Relaxed structures: Cmcm ZrSi(001) on Fddd Sc2S3(001)

4 cells of ZrSi(001) on 2 of Sc2S3(001), with [100] along [100]; the film is strained by +4.5% and −1.9% in the plane and +0.1% along its normal. The learned potential PET-MAD placed the film on the substrate, for up to three pairs of terminations. DFT then relaxed up to 6 Å on each side of the interface, with the rest of the substrate held and the rest of the film rigid, and the same atoms of each slab alone.

The interface (48 S, 32 Sc, 28 Si and 28 Zr atoms), relaxed in r2SCAN+rVV10:
136
Lattice="-4.2809 6.0181 0 -8.4602 -6.0181 0 0 0 48" pbc="T T F"
S -8.631 -1.587 7.158
S -2.26 -1.587 7.158
S -10.482 1.589 7.162
S -4.112 1.589 7.162
Sc -10.602 -3.004 7.423
Sc -4.231 -3.004 7.423
Sc -7.418 -3.007 8.898
Sc -9.556 0.003 8.934
Sc -3.186 0.003 8.934
Sc -5.329 3.011 8.898
S -11.659 -1.502 9.028
S -5.288 -1.502 9.028
S -7.459 1.504 9.027
S -1.088 1.504 9.027
S -6.328 -4.445 10.763
S -8.501 -1.571 10.763
S -4.239 1.573 10.763
S -6.412 4.447 10.763
Sc -4.231 -3.009 10.878
Sc -2.141 3.01 10.878
Sc -7.415 -3.009 12.64
Sc -5.326 3.009 12.64
S -9.531 -4.447 12.699
S -5.3 -1.571 12.699
S -7.441 1.571 12.699
S -3.211 4.447 12.699
Sc -6.371 0 14.432
Sc 0 0 14.432
S -6.379 -4.466 14.485
Sc -4.23 -3.009 14.538
S -8.452 -1.552 14.485
S -4.289 1.552 14.485
Sc -2.14 3.009 14.538
S -6.362 4.467 14.485
S -9.468 -4.535 16.272
Sc -7.415 -3.009 16.331
S -5.363 -1.483 16.272
S -7.378 1.483 16.272
Sc -5.326 3.009 16.331
S -3.273 4.535 16.272
S -6.408 -4.492 18.212
S -8.423 -1.526 18.212
Sc -6.371 0 18.153
Sc 0 0 18.153
S -4.318 1.526 18.212
S -6.333 4.492 18.212
Sc -9.556 0 19.946
Sc -3.185 0 19.946
S -5.334 -1.457 19.998
S -7.407 1.457 19.998
S -1.037 1.457 19.998
S -3.244 4.561 19.998
Sc -7.415 -3.009 20.051
Sc -5.326 3.009 20.051
S -8.486 -1.438 21.785
S -2.115 -1.438 21.785
Sc -6.371 0 21.844
Sc 0 0 21.844
S -10.626 1.438 21.785
S -4.255 1.438 21.785
Sc -3.166 0.024 23.616
S -5.276 -1.438 23.666
Sc -9.576 -0.019 23.664
S -7.468 1.448 23.663
S -11.67 -1.445 23.766
S -1.062 1.462 23.755
Sc -8.519 2.991 25.376
Sc -10.578 -2.996 25.523
S -8.533 -1.464 25.542
S -2.116 -1.492 25.457
Sc -6.401 -0.002 25.455
S -10.583 1.466 25.533
S -4.23 1.518 25.466
Sc -8.437 -5.988 25.577
S -5.266 -1.509 27.139
Sc -3.206 -0.02 27.109
S -7.452 1.531 27.171
S -11.633 -1.482 27.408
Sc -9.563 0.007 27.394
S -1.106 1.501 27.407
Zr -2.458 2.83 29.437
Zr -4.561 5.792 29.435
Si -6.276 -4.425 29.525
Si -8.389 -1.451 29.526
Zr -5.555 -1.676 29.64
Si -5.288 3.049 29.564
Si -3.181 0.014 29.696
Zr -7.673 1.351 29.68
Zr -8.004 -3.415 31.419
Zr -10.155 -0.414 31.419
Si -1.857 0.954 31.422
Si -4.046 3.931 31.421
Si -5.064 -3.597 31.47
Si -7.209 -0.58 31.47
Zr -4.868 1.109 31.488
Zr -6.983 4.08 31.49
Si -6.374 -4.525 33.334
Zr -5.55 -1.672 33.336
Si -8.519 -1.51 33.334
Zr -0.252 -0.17 33.316
Si -3.196 0.006 33.343
Zr -7.686 1.34 33.346
Zr -2.392 2.84 33.315
Si -5.331 3.019 33.355
Si -5.063 -3.597 35.215
Zr -8.03 -3.43 35.211
Zr -2.73 -1.926 35.211
Si -7.204 -0.588 35.215
Zr -10.17 -0.421 35.211
Si -1.903 0.917 35.215
Zr -4.87 1.083 35.211
Si -4.044 3.926 35.215
Si -6.363 -4.512 37.078
Zr -5.525 -1.655 37.069
Si -8.504 -1.503 37.078
Zr -0.225 -0.15 37.069
Si -3.204 0.002 37.078
Zr -7.665 1.354 37.069
Zr -2.365 2.859 37.069
Si -5.344 3.011 37.078
Si -5.071 -3.597 38.927
Si -7.211 -0.588 38.927
Si -1.911 0.916 38.927
Si -4.051 3.925 38.927
Zr -8.026 -3.435 38.99
Zr -2.726 -1.93 38.99
Zr -10.167 -0.426 38.99
Zr -4.867 1.079 38.99
Zr -5.538 -1.663 40.677
Zr -0.238 -0.159 40.677
Zr -7.679 1.346 40.677
Zr -2.378 2.85 40.677
Si -6.191 -4.389 40.886
Si -8.331 -1.38 40.886
Si -3.031 0.124 40.886
Si -5.171 3.133 40.886

The strained slab of Cmcm ZrSi(001) alone (28 Si and 28 Zr atoms), relaxed in r2SCAN+rVV10:
56
Lattice="-4.2809 6.0181 0 -8.4602 -6.0181 0 0 0 25.6" pbc="T T F"
Si -6.214 -4.406 7.1
Si -8.354 -1.397 7.1
Si -3.054 0.108 7.1
Si -5.194 3.117 7.1
Zr -5.566 -1.68 7.319
Zr -0.266 -0.175 7.319
Zr -7.706 1.329 7.319
Zr -2.406 2.834 7.319
Zr -8.024 -3.428 8.988
Zr -2.724 -1.924 8.989
Zr -10.165 -0.419 8.988
Zr -4.864 1.086 8.989
Si -5.071 -3.594 9.07
Si -7.212 -0.585 9.07
Si -1.911 0.919 9.07
Si -4.052 3.928 9.07
Si -6.383 -4.525 10.916
Zr -5.557 -1.675 10.931
Si -8.524 -1.516 10.916
Zr -0.257 -0.171 10.931
Si -3.223 -0.011 10.916
Zr -7.698 1.334 10.931
Zr -2.398 2.838 10.931
Si -5.364 2.998 10.916
Si -5.075 -3.603 12.801
Zr -8.042 -3.436 12.798
Zr -2.741 -1.932 12.798
Si -7.216 -0.594 12.801
Zr -10.182 -0.427 12.798
Si -1.915 0.911 12.801
Zr -4.882 1.077 12.798
Si -4.056 3.92 12.801
Si -6.375 -4.518 14.664
Zr -5.537 -1.661 14.656
Si -8.516 -1.509 14.664
Zr -0.236 -0.156 14.656
Si -3.215 -0.004 14.664
Zr -7.677 1.348 14.656
Zr -2.377 2.853 14.656
Si -5.356 3.005 14.664
Si -5.083 -3.603 16.513
Si -7.223 -0.594 16.513
Si -1.923 0.91 16.513
Si -4.063 3.919 16.513
Zr -8.038 -3.441 16.576
Zr -2.738 -1.936 16.576
Zr -10.179 -0.432 16.576
Zr -4.878 1.073 16.576
Zr -5.55 -1.669 18.264
Zr -0.249 -0.165 18.264
Zr -7.69 1.34 18.264
Zr -2.39 2.844 18.264
Si -6.203 -4.395 18.472
Si -8.343 -1.386 18.472
Si -3.043 0.118 18.472
Si -5.183 3.127 18.472
